Relaxed point defects in Nb3C (Pmmn)

Each is one defect in a periodic cell, named by the atoms that it adds and removes. Nearby atoms may have rearranged, and its site needn't be the most stable one. Unless it was free, the lattice is the bulk crystal's, which may come from another functional.

One interstitial C atom (C17Nb48), relaxed in r2SCAN with the lattice free:
65
Lattice="0 8.8677 6.1725 0 -8.7377 5.9848 9.2133 -0.065 -6.0786" pbc="T T T"
Nb 8.165 0.684 -4.13
Nb 8.063 -2.261 -3.25
C 8.036 2.214 -2.636
Nb 5.775 -0.704 -1.886
Nb 8.081 -5.122 -1.247
Nb 3.457 0.66 -1.144
Nb 8.065 0.705 -1.132
Nb 8.036 3.709 -1.131
C 5.783 -2.196 -0.382
Nb 3.488 -2.225 -0.214
Nb 8.081 -2.192 -0.222
Nb 8.035 6.577 -0.12
Nb 5.733 2.2 0.217
C 8.084 -6.593 0.305
C 3.439 2.21 0.398
C 8.048 2.212 0.398
Nb 1.155 -0.899 1.028
Nb 5.765 -3.685 1.157
Nb 5.739 -0.679 1.154
Nb 5.758 5.118 1.251
Nb 3.474 -5.097 1.803
Nb 8.048 -5.048 1.791
Nb 3.358 0.749 1.949
Nb 8.053 0.699 1.885
Nb 8.049 3.706 1.897
Nb 3.475 3.755 1.885
C 1.155 0.846 2.116
C 1.155 -2.266 2.612
C 5.755 -2.166 2.657
Nb 3.46 -2.196 2.828
Nb 8.054 -2.169 2.822
C 5.768 6.636 2.751
Nb 3.469 6.634 2.916
Nb 5.748 -6.548 3.166
C 3.453 -6.586 3.34
Nb 5.775 2.255 3.26
C 8.07 2.217 3.434
C 3.487 2.279 3.442
Nb 1.155 2.446 3.355
Nb 1.155 -0.616 4.04
Nb 1.155 -3.667 4.193
Nb 5.744 -3.652 4.2
Nb 5.748 -0.639 4.193
Nb 1.155 5.122 4.219
Nb 5.779 5.151 4.294
Nb 3.442 -5.057 4.832
Nb 8.066 0.725 4.934
Nb 3.458 0.77 4.947
Nb 3.487 3.774 4.948
C 1.155 -2.109 5.643
C 5.74 -2.131 5.696
C 1.155 6.533 5.695
Nb 3.442 -2.127 5.856
Nb 1.155 -6.59 6.234
Nb 1.155 2.258 6.323
Nb 5.79 2.265 6.296
C 3.475 2.277 6.476
Nb 1.155 -3.615 7.2
Nb 1.155 -0.611 7.192
Nb 5.784 -0.614 7.233
Nb 1.155 5.084 7.291
Nb 3.47 0.764 7.964
C 1.155 -2.106 8.689
Nb 1.155 2.274 9.306
Nb 1.155 -0.615 10.247
